Relaxed structures: In0.4375Ga0.5625As/AlP on GaAs(001)

Each layer is strained to the substrate's lattice, and an alloy is one quasirandom cell.

A superlattice of the two layers (Al24As24Ga14In10P24), relaxed in r2SCAN:
96
Lattice="7.9917 0 0 0 7.9917 0 0 0 33.871" pbc="T T T"
Ga 4.011 4.009 0.766
In 7.968 4.008 0.793
Ga 4.011 7.978 0.805
In 7.969 7.979 0.797
As 5.879 3.993 2.332
As 2.103 4.075 2.257
As 2.086 7.914 2.291
As 5.899 0.007 2.366
In 2.04 2.014 3.814
Ga 5.931 2.017 3.777
Ga 2.051 5.978 3.755
Ga 5.943 5.981 3.756
As 7.99 5.917 5.109
As 7.869 2.092 5.24
As 4.001 5.993 5.244
As 4.105 1.994 5.375
Ga 4.024 4.033 6.712
Ga 7.943 4.046 6.691
Ga 4.038 7.95 6.72
In 7.954 7.96 6.724
As 1.997 4.002 8.057
As 2.11 0.004 8.164
As 5.972 4.104 8.182
As 5.883 7.893 8.286
In 2.081 2.033 9.759
In 5.935 2.03 9.766
In 2.064 5.967 9.757
Ga 5.931 5.971 9.756
As 7.888 5.987 11.158
As 0.014 2.002 11.284
As 4.105 5.969 11.394
As 4.008 2.017 11.523
In 7.953 4.038 12.85
In 7.953 7.947 12.838
Ga 4.043 4.033 12.904
Ga 4.041 7.951 12.866
As 2.082 4.112 14.329
As 2.088 7.872 14.311
As 5.911 7.987 14.444
As 5.918 3.998 14.463
In 2.024 1.991 15.809
Ga 5.954 1.993 15.87
Ga 2.037 5.996 15.853
Ga 5.965 5.997 15.872
As 7.909 1.993 17.327
As 0.008 5.996 17.255
As 3.995 5.994 17.325
As 4.068 1.995 17.397
Al 7.979 4.01 18.709
Al 7.979 7.975 18.714
Al 4.008 4.01 18.756
Al 4.008 7.975 18.76
P 1.986 3.997 20.04
P 1.987 7.988 20.043
P 6.005 4.013 20.067
P 6.004 7.972 20.071
Al 1.992 1.997 21.364
Al 6 1.997 21.369
Al 1.992 5.992 21.37
Al 5.999 5.992 21.399
P 0.002 1.997 22.69
P 3.994 1.997 22.683
P 0.007 5.992 22.703
P 3.989 5.992 22.695
Al 0.002 0.001 24.011
Al 3.994 0.001 24.011
Al 0.002 3.992 24.012
Al 3.994 3.992 24.012
P 1.995 0 25.331
P 5.997 -0.001 25.328
P 1.995 3.993 25.33
P 5.997 3.994 25.327
Al 1.992 1.997 26.648
Al 6 1.997 26.648
Al 1.992 5.992 26.648
Al 6 5.992 26.648
P 3.995 1.998 27.947
P 0.002 1.998 27.98
P 0.001 5.992 27.983
P 3.995 5.992 27.95
Al 0.003 0.001 29.305
Al 3.994 0.001 29.26
Al 0.003 3.993 29.31
Al 3.994 3.992 29.263
P 2.024 0.001 30.605
P 5.969 0.006 30.592
P 2.025 3.993 30.612
P 5.968 3.988 30.599
Al 2.035 1.994 31.933
Al 5.958 1.994 31.925
Al 2.036 5.996 31.925
Al 5.961 5.996 31.896
P 7.989 1.996 33.147
P 7.979 5.995 33.119
P 3.999 1.989 33.323
P 4.017 6.002 33.295
